Relaxed structures: GaSb/Zn0.125Cd0.625Mg0.25Se on GaSb(110)

Each layer is strained to the substrate's lattice, and an alloy is one quasirandom cell.

Bulk Zn0.125Cd0.625Mg0.25Se, strained in its (110) plane (10 Cd, 4 Mg, 16 Se and 2 Zn atoms), relaxed in r2SCAN+rVV10:
32
Lattice="8.6394 0 0 0 12.218 0 0 0 8.3615" pbc="T T T"
Se 2.155 4.617 1.049
Se 6.476 4.583 1.045
Se 2.043 10.801 1.048
Cd 4.335 6.144 1.064
Cd 8.617 6.146 1.065
Se 6.601 10.665 1.101
Cd 4.357 12.145 1.059
Zn 8.611 12.167 1.061
Se 8.631 1.385 3.079
Cd 2.125 2.989 3.14
Cd 6.506 2.983 3.141
Se 4.444 7.813 3.131
Cd 2.139 9.178 3.139
Zn 6.52 9.217 3.129
Se 4.32 1.493 3.191
Se 8.527 7.739 3.188
Se 6.544 4.618 5.227
Se 2.108 4.653 5.22
Cd 4.346 6.127 5.206
Mg 8.624 6.142 5.212
Se 6.482 10.647 5.167
Se 2.159 10.805 5.226
Mg 4.359 12.14 5.211
Mg 8.599 12.14 5.212
Se 4.322 1.471 7.261
Cd 2.123 2.981 7.311
Cd 6.504 2.976 7.313
Se 4.364 7.748 7.318
Se 8.588 7.674 7.264
Cd 2.129 9.183 7.315
Mg 6.508 9.19 7.314
Se 8.622 1.362 7.376

A superlattice of the two layers (20 Cd, 32 Ga, 8 Mg, 32 Sb, 32 Se and 4 Zn atoms), relaxed in r2SCAN:
128
Lattice="8.6394 0 0 0 12.218 0 0 0 34.002" pbc="T T T"
Sb 6.473 10.776 1.014
Ga 4.341 0.099 1.117
Ga 8.605 0.097 1.108
Sb 2.159 4.723 1.093
Sb 6.474 4.715 1.122
Ga 4.321 6.227 1.133
Ga 8.632 6.219 1.124
Sb 2.153 10.849 1.141
Sb 4.317 1.723 3.213
Sb 8.628 1.725 3.209
Sb 4.317 7.839 3.235
Sb 8.629 7.836 3.223
Ga 6.474 9.38 3.243
Ga 2.154 3.252 3.27
Ga 6.472 3.255 3.299
Ga 2.151 9.362 3.297
Ga 4.316 0.189 5.374
Ga 8.634 0.192 5.377
Sb 2.155 4.763 5.433
Sb 6.474 4.771 5.45
Ga 4.314 6.296 5.39
Ga 8.636 6.293 5.378
Sb 2.154 10.884 5.444
Sb 6.475 10.881 5.417
Sb 4.313 1.711 7.543
Sb 8.633 7.826 7.539
Sb 8.631 1.707 7.555
Ga 2.151 3.235 7.593
Ga 6.473 3.234 7.598
Sb 4.312 7.829 7.551
Ga 2.15 9.354 7.594
Ga 6.474 9.355 7.581
Ga 4.317 0.182 9.699
Ga 8.633 0.185 9.724
Sb 2.155 4.771 9.747
Sb 6.475 4.772 9.744
Ga 4.316 6.296 9.704
Ga 8.635 6.296 9.693
Sb 2.155 10.877 9.75
Sb 6.474 10.871 9.754
Sb 4.316 1.722 11.847
Sb 8.632 1.729 11.879
Ga 2.158 3.251 11.918
Ga 6.47 3.254 11.911
Sb 4.314 7.808 11.871
Sb 8.634 7.821 11.851
Ga 2.158 9.34 11.904
Ga 6.47 9.343 11.928
Ga 4.318 0.208 14
Ga 8.637 0.211 14.039
Ga 0 6.302 14.002
Ga 4.314 6.312 14.05
Sb 2.155 10.903 14.037
Sb 2.152 4.763 14.098
Sb 6.48 4.775 14.08
Sb 6.479 10.898 14.082
Sb 4.321 1.664 16.182
Ga 2.131 3.135 16.205
Ga 6.502 3.137 16.165
Sb 0.003 7.79 16.162
Sb 4.311 7.84 16.194
Ga 2.133 9.328 16.152
Ga 6.5 9.31 16.211
Sb 8.629 1.576 16.289
Se 2.048 10.647 18.249
Se 6.481 4.426 18.279
Se 2.159 4.451 18.312
Cd 4.338 6.041 18.284
Cd 8.622 6.045 18.297
Cd 4.356 12.077 18.276
Zn 8.611 12.079 18.298
Se 6.595 10.542 18.397
Se 0.003 1.19 20.399
Cd 2.136 2.783 20.398
Cd 6.51 2.775 20.371
Se 4.451 7.629 20.43
Cd 2.144 8.987 20.353
Zn 6.526 9.019 20.414
Se 4.324 1.297 20.515
Se 8.532 7.555 20.501
Se 6.491 10.47 22.441
Se 6.549 4.428 22.453
Se 2.114 4.474 22.461
Cd 4.354 5.947 22.499
Mg 8.626 5.945 22.505
Se 2.167 10.605 22.456
Mg 4.357 11.943 22.518
Mg 8.618 11.945 22.514
Cd 6.508 2.793 24.547
Se 4.327 1.279 24.557
Cd 2.132 2.802 24.552
Se 8.589 7.48 24.551
Se 4.374 7.565 24.608
Cd 2.133 8.996 24.558
Mg 6.515 9.001 24.574
Se 8.632 1.179 24.651
Se 2.163 4.433 26.656
Se 6.481 4.39 26.656
Cd 4.344 5.963 26.718
Cd 8.621 5.962 26.725
Se 6.605 10.475 26.713
Se 2.049 10.608 26.661
Cd 4.361 11.963 26.726
Zn 8.616 11.975 26.69
Se 8.638 1.183 28.71
Cd 2.131 2.789 28.732
Cd 6.511 2.783 28.746
Zn 6.528 9.036 28.737
Se 4.451 7.634 28.786
Cd 2.142 8.996 28.757
Se 4.324 1.29 28.879
Se 8.53 7.553 28.858
Se 6.55 4.435 30.816
Se 2.114 4.483 30.781
Cd 4.352 5.922 30.838
Se 6.489 10.468 30.763
Mg 8.622 11.948 30.844
Mg 8.631 5.933 30.866
Se 2.164 10.596 30.864
Mg 4.349 11.941 30.904
Se 8.636 1.316 32.92
Mg 6.489 8.969 32.855
Se 4.32 1.328 32.951
Cd 2.155 2.937 32.976
Cd 6.482 2.926 33.019
Se 4.349 7.514 33.005
Se 8.605 7.472 32.963
Cd 2.142 9.065 33.044
